Relaxed structures: I4/mmm In(101) on Fm-3m AgCl(100)

5 cells of In(101) on 3 of AgCl(100), with [1-3-1] along [001]; the film is strained by −0.6% and −4.1% in the plane and +4.0% along its normal. The learned potential PET-MAD placed the film on the substrate, for up to three pairs of terminations. DFT then relaxed up to 6 Å on each side of the interface, with the rest of the substrate held and the rest of the film rigid, and the same atoms of each slab alone.

The interface (Ag24Cl24In25), relaxed in r2SCAN+rVV10:
73
Lattice="3.8906 3.8906 0 -7.7811 3.8906 0 0 0 48" pbc="T T F"
Cl 0.009 0.025 7.366
Cl -3.882 3.916 7.366
Cl 0.009 3.916 7.366
Ag -1.936 1.965 7.576
Ag 1.954 1.965 7.576
Ag -1.936 5.856 7.576
Ag -7.759 3.911 10.146
Ag -3.868 3.911 10.146
Ag 0.022 3.911 10.146
Cl -1.923 1.969 10.275
Cl 1.968 1.969 10.275
Cl -1.923 5.86 10.275
Cl 0 0 12.994
Ag -1.945 1.945 12.994
Ag 1.945 1.945 12.994
Cl -3.891 3.891 12.994
Cl 0 3.891 12.994
Ag -1.945 5.836 12.994
Ag 0 0 15.745
Cl -1.945 1.945 15.745
Cl 1.945 1.945 15.745
Ag -3.891 3.891 15.745
Ag 0 3.891 15.745
Cl -1.945 5.836 15.745
Cl 0 0 18.496
Ag -1.945 1.945 18.496
Ag 1.945 1.945 18.496
Cl -3.891 3.891 18.496
Cl 0 3.891 18.496
Ag -1.945 5.836 18.496
Ag 0 0 21.247
Cl -1.945 1.945 21.247
Cl 1.945 1.945 21.247
Ag -3.891 3.891 21.247
Ag 0 3.891 21.247
Cl -1.945 5.836 21.247
Ag -1.931 1.935 23.927
Ag -5.8 5.808 23.931
Ag -1.969 5.769 23.922
Cl -3.914 3.827 24.044
Cl 0.026 3.864 24.06
Cl -3.875 7.768 24.058
Cl -1.92 1.926 26.588
Cl -2.012 5.74 26.576
Cl -5.814 5.825 26.596
Ag 0.022 3.885 27.035
Ag -7.739 3.891 27.054
Ag -4.026 3.72 27.263
In -5.954 4.122 29.504
In 0.323 5.636 29.476
In -0.459 2.551 29.594
In 2.639 3.332 29.598
In -2.809 4.896 29.56
In -1.316 6.365 32.224
In 0.238 0.897 32.332
In -2.095 3.257 32.284
In 1.02 4.029 32.315
In -4.443 5.566 32.3
In -1.4 1.146 35.11
In 1.712 1.924 35.11
In -3.735 3.481 35.11
In -0.622 4.259 35.11
In -2.957 6.593 35.11
In -3.195 1.649 37.872
In -0.083 2.427 37.872
In 3.03 3.205 37.872
In -5.53 3.983 37.872
In -2.417 4.761 37.872
In 0.46 0.613 40.646
In -1.874 2.947 40.646
In 1.238 3.725 40.646
In -4.209 5.282 40.646
In -1.096 6.06 40.646

The strained slab of I4/mmm In(101) alone (In25), relaxed in r2SCAN+rVV10:
25
Lattice="3.8906 3.8906 0 -7.7811 3.8906 0 0 0 25.6" pbc="T T F"
In -3.453 1.845 7.296
In -0.339 2.624 7.288
In 2.775 3.403 7.288
In -5.784 4.179 7.296
In -2.674 4.957 7.293
In 0.2 0.866 10.023
In -2.132 3.199 10.024
In 0.981 3.977 10.023
In -4.468 5.534 10.025
In -1.356 6.311 10.028
In -1.589 1.37 12.793
In 1.523 2.148 12.793
In -3.924 3.704 12.793
In -0.811 4.482 12.793
In -3.146 6.817 12.793
In -3.384 1.873 15.556
In -0.272 2.651 15.556
In 2.84 3.429 15.556
In -5.719 4.207 15.556
In -2.606 4.985 15.556
In 0.271 0.837 18.329
In -2.063 3.171 18.329
In 1.049 3.949 18.329
In -4.398 5.505 18.329
In -1.285 6.284 18.329
